Relaxed structures: P42/mnm MgF2(110) on F-43m AlSb(110)

4 cells of MgF2(110) on 3 of AlSb(110), with [001] along [001]; the film is strained by +1.8% and +0.8% in the plane and −0.5% along its normal. The learned potential PET-MAD placed the film on the substrate, for up to three pairs of terminations. DFT then relaxed up to 6 Å on each side of the interface, with the rest of the substrate held and the rest of the film rigid, and the same atoms of each slab alone.

The interface (33 Al, 96 F, 48 Mg and 33 Sb atoms), relaxed in r2SCAN+rVV10:
210
Lattice="0 6.1652 0 -13.0783 0 0 0 0 56" pbc="T T F"
Sb -10.903 1.735 6.645
Sb -6.543 1.735 6.645
Sb -2.184 1.735 6.645
Al -8.726 0.486 7.455
Al -4.366 0.486 7.455
Al -0.007 0.486 7.455
Al -10.896 3.056 8.973
Al -6.537 3.056 8.973
Al -2.177 3.056 8.973
Sb -13.076 4.606 9.112
Sb -8.717 4.606 9.112
Sb -4.357 4.606 9.112
Sb -10.897 1.57 11.226
Sb -6.538 1.57 11.226
Sb -2.178 1.57 11.226
Al -8.72 0.02 11.271
Al -4.36 0.02 11.271
Al -0.001 0.02 11.271
Al -10.899 3.083 13.428
Al -6.539 3.083 13.428
Al -2.18 3.083 13.428
Sb -8.719 4.624 13.428
Sb -4.359 4.624 13.428
Sb 0 4.624 13.428
Al -8.719 0 15.608
Al -4.359 0 15.608
Al 0 0 15.608
Sb -10.899 1.541 15.608
Sb -6.539 1.541 15.608
Sb -2.18 1.541 15.608
Al -10.899 3.083 17.788
Al -6.539 3.083 17.788
Al -2.18 3.083 17.788
Sb -8.719 4.624 17.788
Sb -4.359 4.624 17.788
Sb 0 4.624 17.788
Al -8.719 0 19.968
Al -4.359 0 19.968
Al 0 0 19.968
Sb -10.899 1.541 19.968
Sb -6.539 1.541 19.968
Sb -2.18 1.541 19.968
Al -10.899 3.083 22.147
Al -6.539 3.083 22.147
Al -2.18 3.083 22.147
Sb -8.719 4.624 22.147
Sb -4.359 4.624 22.147
Sb 0 4.624 22.147
Al -4.358 0.075 24.233
Sb -6.608 1.505 24.271
Sb -2.109 1.505 24.272
Sb -10.898 1.593 24.413
Al -13.015 6.117 24.388
Al -8.781 6.118 24.387
Sb -4.358 4.468 26.206
Al -6.601 3.079 26.398
Al -2.115 3.078 26.401
Al -10.897 3.032 26.723
Sb -13.058 4.648 26.673
Sb -8.737 4.648 26.672
Al -4.358 0.335 27.751
Sb -6.307 1.755 28.634
Sb -2.409 1.753 28.638
Al -8.509 0.278 28.699
Al -0.204 0.279 28.699
Sb -10.895 1.577 29.012
F -8.032 5.851 30.43
F -0.677 5.852 30.43
F -7.975 2.787 30.73
F -0.734 2.786 30.73
F -5.626 4.349 31.645
F -3.077 4.349 31.647
F -5.628 1.196 31.834
F -3.074 1.195 31.838
Mg -10.89 2.761 31.826
Mg -4.35 2.762 31.759
Mg -7.684 4.312 31.789
Mg -1.019 4.312 31.789
Mg -7.662 1.288 31.864
Mg -1.041 1.287 31.866
F -12.12 4.368 31.902
F -9.662 4.369 31.906
Mg -4.352 5.851 31.921
Mg -10.891 5.881 32.011
F -12.166 1.197 32.094
F -9.615 1.196 32.094
F -7.545 5.846 33.061
F -1.157 5.846 33.062
F -7.513 2.821 33.169
F -1.188 2.821 33.17
F -10.891 2.802 33.842
F -4.351 2.803 33.766
F -4.352 5.836 33.837
F -10.892 5.841 33.92
F -12.888 1.238 35.088
Mg -10.89 1.25 35.103
F -8.893 1.238 35.088
F -6.322 1.232 35.097
Mg -4.351 1.245 35.099
F -2.38 1.232 35.097
Mg -7.611 2.786 35.109
Mg -1.091 2.786 35.11
F -12.886 4.326 35.103
Mg -10.89 4.309 35.13
F -8.895 4.326 35.102
F -6.322 4.332 35.124
Mg -4.351 4.312 35.123
F -2.381 4.332 35.124
Mg -7.616 5.861 35.082
Mg -1.086 5.86 35.082
F -10.89 2.779 36.383
F -4.351 2.779 36.383
F -10.89 5.861 36.383
F -4.351 5.861 36.383
F -7.62 2.779 37.074
F -1.081 2.779 37.074
F -7.62 5.862 37.074
F -1.081 5.862 37.074
F -12.178 1.242 38.344
F -9.602 1.235 38.343
Mg -7.62 1.238 38.343
F -5.638 1.242 38.344
F -3.062 1.235 38.343
Mg -1.081 1.238 38.343
Mg -10.889 2.78 38.342
Mg -4.35 2.78 38.342
F -12.178 4.325 38.344
F -9.602 4.318 38.343
Mg -7.62 4.32 38.343
F -5.638 4.325 38.344
F -3.062 4.318 38.343
Mg -1.081 4.32 38.343
Mg -10.889 5.863 38.342
Mg -4.35 5.863 38.342
F -7.621 2.779 39.611
F -1.081 2.779 39.611
F -7.621 5.861 39.611
F -1.081 5.861 39.611
F -10.89 2.779 40.302
F -4.351 2.779 40.302
F -10.89 5.862 40.302
F -4.351 5.862 40.302
F -12.871 1.235 41.571
Mg -10.89 1.238 41.571
F -8.908 1.242 41.572
F -6.332 1.235 41.571
Mg -4.351 1.238 41.571
F -2.369 1.242 41.572
Mg -7.62 2.78 41.57
Mg -1.081 2.78 41.57
F -12.871 4.318 41.571
Mg -10.89 4.32 41.571
F -8.908 4.325 41.572
F -6.332 4.318 41.571
Mg -4.351 4.32 41.571
F -2.369 4.325 41.572
Mg -7.62 5.863 41.57
Mg -1.081 5.863 41.57
F -10.89 2.779 42.839
F -4.351 2.779 42.839
F -10.89 5.861 42.839
F -4.351 5.861 42.839
F -7.62 2.779 43.53
F -1.081 2.779 43.53
F -7.62 5.862 43.53
F -1.081 5.862 43.53
F -12.182 1.238 44.812
F -9.593 1.238 44.811
Mg -7.619 1.238 44.768
F -5.643 1.238 44.812
F -3.054 1.238 44.811
Mg -1.079 1.238 44.768
Mg -10.888 2.78 44.845
Mg -4.349 2.78 44.845
F -12.182 4.321 44.812
F -9.593 4.321 44.811
Mg -7.619 4.32 44.768
F -5.643 4.321 44.812
F -3.054 4.321 44.811
Mg -1.079 4.32 44.768
Mg -10.888 5.862 44.845
Mg -4.349 5.862 44.845
F -7.619 2.778 46.052
F -1.08 2.778 46.052
F -7.619 5.861 46.052
F -1.08 5.861 46.052
F -10.893 2.78 46.81
F -4.354 2.78 46.81
F -10.893 5.862 46.81
F -4.354 5.862 46.81
Mg -7.621 2.78 47.959
Mg -1.082 2.78 47.959
Mg -7.621 5.863 47.959
Mg -1.082 5.863 47.959
F -12.932 1.238 48.165
Mg -10.89 1.239 48.208
F -8.849 1.238 48.163
F -6.392 1.238 48.165
Mg -4.351 1.239 48.208
F -2.31 1.238 48.163
F -12.932 4.321 48.165
Mg -10.89 4.321 48.208
F -8.849 4.32 48.163
F -6.392 4.321 48.165
Mg -4.351 4.321 48.208
F -2.31 4.32 48.163
F -10.888 2.78 49.34
F -4.349 2.78 49.34
F -10.888 5.862 49.34
F -4.349 5.862 49.34

The strained slab of P42/mnm MgF2(110) alone (96 F and 48 Mg atoms), relaxed in r2SCAN+rVV10:
144
Lattice="0 6.1652 0 -13.0783 0 0 0 0 32" pbc="T T F"
F -7.619 2.775 6.618
F -1.08 2.775 6.618
F -7.619 5.857 6.618
F -1.08 5.857 6.618
Mg -7.619 1.233 7.734
Mg -1.08 1.233 7.734
Mg -7.619 4.316 7.734
Mg -1.08 4.316 7.734
F -12.118 1.233 7.798
F -9.66 1.233 7.798
F -5.579 1.233 7.799
F -3.121 1.233 7.798
F -12.118 4.316 7.798
F -9.66 4.316 7.798
F -5.579 4.316 7.799
F -3.121 4.316 7.798
Mg -10.889 2.775 7.989
Mg -4.35 2.775 7.989
Mg -10.889 5.857 7.989
Mg -4.35 5.857 7.989
F -7.619 2.775 9.15
F -1.08 2.775 9.15
F -7.619 5.857 9.15
F -1.08 5.857 9.15
F -10.889 2.774 9.9
F -4.35 2.774 9.9
F -10.889 5.857 9.9
F -4.35 5.857 9.9
F -12.866 1.233 11.15
F -6.326 1.233 11.15
Mg -7.619 2.775 11.112
Mg -1.08 2.775 11.112
F -12.866 4.316 11.15
F -6.326 4.316 11.15
Mg -7.619 5.857 11.112
Mg -1.08 5.857 11.112
Mg -10.889 1.233 11.187
F -8.913 1.233 11.15
Mg -4.35 1.233 11.187
F -2.373 1.233 11.15
Mg -10.889 4.316 11.187
F -8.913 4.316 11.15
Mg -4.35 4.316 11.187
F -2.373 4.316 11.15
F -10.889 2.774 12.428
F -4.35 2.774 12.428
F -10.889 5.857 12.428
F -4.35 5.857 12.428
F -7.619 2.775 13.119
F -1.08 2.775 13.119
F -7.619 5.857 13.119
F -1.08 5.857 13.119
F -12.177 1.238 14.389
F -9.601 1.231 14.388
Mg -7.62 1.233 14.388
F -5.638 1.238 14.389
F -3.062 1.231 14.388
Mg -1.08 1.233 14.388
Mg -10.889 2.776 14.387
Mg -4.349 2.776 14.387
F -12.177 4.321 14.389
F -9.601 4.313 14.388
Mg -7.62 4.316 14.388
F -5.638 4.321 14.389
F -3.062 4.313 14.388
Mg -1.08 4.316 14.388
Mg -10.889 5.859 14.387
Mg -4.349 5.859 14.387
F -7.62 2.774 15.655
F -1.081 2.774 15.655
F -7.62 5.857 15.655
F -1.081 5.857 15.655
F -10.889 2.775 16.347
F -4.35 2.775 16.347
F -10.889 5.857 16.347
F -4.35 5.857 16.347
F -12.87 1.231 17.616
Mg -10.889 1.233 17.616
F -8.907 1.238 17.617
F -6.331 1.231 17.616
Mg -4.35 1.233 17.616
F -2.368 1.238 17.617
Mg -7.619 2.776 17.615
Mg -1.08 2.776 17.615
F -12.87 4.313 17.616
Mg -10.889 4.316 17.616
F -8.907 4.321 17.617
F -6.331 4.313 17.616
Mg -4.35 4.316 17.616
F -2.368 4.321 17.617
Mg -7.619 5.859 17.615
Mg -1.08 5.859 17.615
F -10.889 2.774 18.884
F -4.35 2.774 18.884
F -10.889 5.857 18.884
F -4.35 5.857 18.884
F -7.619 2.775 19.575
F -1.08 2.775 19.575
F -7.619 5.857 19.575
F -1.08 5.857 19.575
Mg -7.618 1.233 20.813
Mg -1.079 1.233 20.813
Mg -7.618 4.316 20.813
Mg -1.079 4.316 20.813
F -12.181 1.234 20.857
F -9.592 1.234 20.856
F -5.642 1.234 20.857
F -3.053 1.234 20.856
Mg -10.887 2.775 20.89
Mg -4.348 2.775 20.89
F -12.181 4.316 20.857
F -9.592 4.316 20.856
F -5.642 4.316 20.857
F -3.053 4.316 20.856
Mg -10.887 5.858 20.89
Mg -4.348 5.858 20.89
F -7.618 2.774 22.097
F -1.079 2.774 22.097
F -7.618 5.857 22.097
F -1.079 5.857 22.097
F -10.892 2.775 22.855
F -4.353 2.775 22.855
F -10.892 5.858 22.855
F -4.353 5.858 22.855
Mg -7.621 2.776 24.005
Mg -1.081 2.776 24.005
Mg -7.621 5.858 24.005
Mg -1.081 5.858 24.005
F -12.931 1.234 24.21
F -8.848 1.233 24.208
F -6.392 1.234 24.21
F -2.309 1.233 24.208
F -12.931 4.316 24.21
F -8.848 4.316 24.208
F -6.392 4.316 24.21
F -2.309 4.316 24.208
Mg -10.889 1.234 24.253
Mg -4.35 1.234 24.253
Mg -10.889 4.317 24.253
Mg -4.35 4.317 24.253
F -10.887 2.775 25.385
F -4.348 2.775 25.385
F -10.887 5.858 25.385
F -4.348 5.858 25.385
